Relaxed surfaces of HfTa5C5 (Cm)

Miller indices refer to the conventional cell with roughly a = 5.5 Å, b = 9.5 Å, c = 5.5 Å, beta = 109.5°. A slab's termination, or an adsorbate's site, needn't be the most stable one. Unless it was free, the lattice is the bulk crystal's, which may come from another functional.

A (131) slab (20 C, 4 Hf and 20 Ta atoms), relaxed in RPBE with the first 22 atoms held:
44
Lattice="7.1383 0 0 2.826 8.5307 0 0 0 21.9562" pbc="T T F"
C 0.747 2.151 6.211
C 9.226 6.385 6.205
C 5.004 7.789 6.213
C 5.009 0.684 6.286
C 3.553 3.596 6.288
Ta 0.048 0.01 6.438
Hf 5.696 2.756 6.387
Ta 2.794 1.381 6.459
Ta 1.52 4.216 6.454
Ta 4.136 5.8 6.475
Ta 7.192 7.226 6.484
Ta 3.599 3.569 8.509
Ta 4.913 0.766 8.639
C 2.847 1.421 8.576
Ta 0.738 2.224 8.605
C 5.713 2.84 8.622
C 1.411 4.248 8.607
C 4.281 5.681 8.616
Hf 9.235 6.336 8.601
C 7.087 7.116 8.601
Ta 5.041 7.762 8.575
Ta 6.37 4.955 8.689
C 5.007 0.715 10.849
Hf 2.827 1.405 10.813
C 7.796 2.137 10.833
Ta 5.731 2.833 10.797
Ta 8.509 4.285 10.841
Ta 4.272 5.726 10.806
Ta 7.128 7.108 10.764
C 4.95 7.806 10.837
C 6.414 4.973 10.854
C 2.124 6.391 10.873
Ta 9.928 8.518 10.885
Ta 5.01 0.842 12.952
Ta 0.763 2.155 12.961
Ta 3.52 3.544 13.004
Ta 2.229 6.301 12.976
Ta 4.834 7.883 12.969
Hf 6.351 4.903 13.061
C 9.913 8.516 13.131
C 2.857 1.38 13.243
C 5.686 2.819 13.163
C 1.435 4.289 13.232
C 4.24 5.722 13.207

A (131) slab (20 C, 4 Hf and 20 Ta atoms), relaxed in RPBE with the first 22 atoms held:
44
Lattice="7.1383 0 0 2.826 8.5307 0 0 0 21.9562" pbc="T T F"
C 2.86 1.384 6.18
C 1.43 4.293 6.2
C 4.237 5.722 6.222
C 5.682 2.823 6.272
C 9.913 8.517 6.272
Ta 3.521 3.545 6.427
Hf 6.344 4.907 6.386
Ta 4.834 7.885 6.442
Ta 5.01 0.844 6.465
Ta 0.769 2.163 6.459
Ta 2.225 6.304 6.452
Ta 9.922 8.51 8.509
C 5.008 0.706 8.581
Hf 2.823 1.36 8.596
C 7.814 2.14 8.597
Ta 5.767 2.787 8.623
Ta 8.465 4.322 8.558
C 6.4 4.976 8.621
Ta 4.29 5.779 8.593
C 2.127 6.395 8.575
C 4.964 7.803 8.59
Ta 7.152 7.124 8.689
Ta 4.97 0.759 10.774
Ta 0.72 2.164 10.797
C 5.713 2.843 10.84
C 1.421 4.235 10.826
Ta 6.386 4.947 10.768
C 4.283 5.676 10.827
Hf 2.113 6.37 10.798
C 7.078 7.128 10.847
Ta 4.984 7.798 10.825
C 2.863 1.421 10.861
Ta 3.602 3.559 10.878
Ta 4.132 5.802 12.947
Ta 7.185 7.231 12.941
Ta 0.049 0.013 12.992
Ta 2.8 1.385 12.963
Ta 1.521 4.211 12.957
C 5.006 0.687 13.147
Hf 5.695 2.758 13.052
C 3.554 3.595 13.115
C 0.752 2.152 13.22
C 9.22 6.382 13.213
C 5.001 7.79 13.214

A (131) slab with H added as an adsorbate (20 C, 1 H, 4 Hf and 20 Ta atoms), relaxed in RPBE with the first 22 atoms held:
45
Lattice="7.1383 0 0 2.826 8.5307 0 0 0 21.9562" pbc="T T F"
C 0.747 2.151 6.211
C 9.226 6.385 6.205
C 5.004 7.789 6.213
C 5.009 0.684 6.286
C 3.553 3.596 6.288
Ta 0.048 0.01 6.438
Hf 5.696 2.756 6.387
Ta 2.794 1.381 6.459
Ta 1.52 4.216 6.454
Ta 4.136 5.8 6.475
Ta 7.192 7.226 6.484
Ta 3.599 3.569 8.509
Ta 4.913 0.766 8.639
C 2.847 1.421 8.576
Ta 0.738 2.224 8.605
C 5.713 2.84 8.622
C 1.411 4.248 8.607
C 4.281 5.681 8.616
Hf 9.235 6.336 8.601
C 7.087 7.116 8.601
Ta 5.041 7.762 8.575
Ta 6.37 4.955 8.689
Ta 7.13 7.107 10.748
Hf 2.828 1.41 10.81
C 7.796 2.139 10.838
Ta 5.727 2.836 10.801
Ta 8.507 4.287 10.842
Ta 4.273 5.727 10.803
C 4.951 7.809 10.842
C 5.007 0.714 10.855
C 6.412 4.975 10.854
C 2.124 6.392 10.876
Ta 9.926 8.521 10.886
Ta 5.011 0.85 12.957
Ta 0.754 2.155 12.962
Ta 3.521 3.543 13.015
Ta 2.243 6.303 12.977
H 7.023 7.164 13.011
Ta 4.841 7.887 12.969
Hf 6.345 4.897 13.054
C 9.911 8.518 13.133
C 2.852 1.39 13.24
C 5.684 2.817 13.182
C 1.438 4.293 13.234
C 4.241 5.717 13.21

A (131) slab with H added as an adsorbate (20 C, 1 H, 4 Hf and 20 Ta atoms), relaxed in RPBE with the first 22 atoms held:
45
Lattice="7.1383 0 0 2.826 8.5307 0 0 0 21.9562" pbc="T T F"
C 0.747 2.151 6.211
C 9.226 6.385 6.205
C 5.004 7.789 6.213
C 5.009 0.684 6.286
C 3.553 3.596 6.288
Ta 0.048 0.01 6.438
Hf 5.696 2.756 6.387
Ta 2.794 1.381 6.459
Ta 1.52 4.216 6.454
Ta 4.136 5.8 6.475
Ta 7.192 7.226 6.484
Ta 3.599 3.569 8.509
Ta 4.913 0.766 8.639
C 2.847 1.421 8.576
Ta 0.738 2.224 8.605
C 5.713 2.84 8.622
C 1.411 4.248 8.607
C 4.281 5.681 8.616
Hf 9.235 6.336 8.601
C 7.087 7.116 8.601
Ta 5.041 7.762 8.575
Ta 6.37 4.955 8.689
Ta 7.136 7.109 10.743
Hf 2.823 1.397 10.816
C 7.793 2.136 10.836
Ta 5.729 2.837 10.802
Ta 8.492 4.285 10.842
Ta 4.273 5.734 10.803
C 5.007 0.718 10.86
C 6.406 4.979 10.856
C 2.125 6.388 10.867
C 4.957 7.804 10.854
Ta 9.923 8.519 10.891
Ta 5.006 0.867 12.963
Ta 0.75 2.145 12.967
Ta 3.492 3.539 12.999
Ta 2.225 6.309 12.964
Ta 4.872 7.856 13.014
Hf 6.334 4.946 13.075
C 4.176 5.678 13.144
C 9.906 8.518 13.145
C 2.852 1.395 13.241
C 5.683 2.828 13.169
C 8.561 4.296 13.226
H 6.323 6.956 13.97

A (131) slab with H added as an adsorbate (20 C, 1 H, 4 Hf and 20 Ta atoms), relaxed in RPBE with the first 22 atoms held:
45
Lattice="7.1383 0 0 2.826 8.5307 0 0 0 21.9562" pbc="T T F"
C 2.86 1.384 6.18
C 1.43 4.293 6.2
C 4.237 5.722 6.222
C 5.682 2.823 6.272
C 9.913 8.517 6.272
Ta 3.521 3.545 6.427
Hf 6.344 4.907 6.386
Ta 4.834 7.885 6.442
Ta 5.01 0.844 6.465
Ta 0.769 2.163 6.459
Ta 2.225 6.304 6.452
Ta 9.922 8.51 8.509
C 5.008 0.706 8.581
Hf 2.823 1.36 8.596
C 7.814 2.14 8.597
Ta 5.767 2.787 8.623
Ta 8.465 4.322 8.558
C 6.4 4.976 8.621
Ta 4.29 5.779 8.593
C 2.127 6.395 8.575
C 4.964 7.803 8.59
Ta 7.152 7.124 8.689
Ta 4.942 0.774 10.773
Ta 0.733 2.185 10.791
C 5.716 2.838 10.844
C 1.423 4.238 10.814
Ta 6.386 4.943 10.77
C 4.284 5.68 10.827
Hf 2.111 6.358 10.798
C 7.09 7.131 10.842
Ta 5.011 7.781 10.818
C 2.851 1.416 10.853
Ta 3.604 3.564 10.883
Ta 7.186 7.228 12.943
Ta 2.783 1.373 12.966
Ta 1.52 4.207 12.954
Ta 4.13 5.803 12.951
C 4.999 0.684 13.139
Hf 5.693 2.753 13.06
C 3.554 3.594 13.112
Ta 0.048 0.001 13.226
C 0.749 2.162 13.213
C 9.219 6.38 13.213
C 5.009 7.787 13.212
H 0.084 0.067 15.019
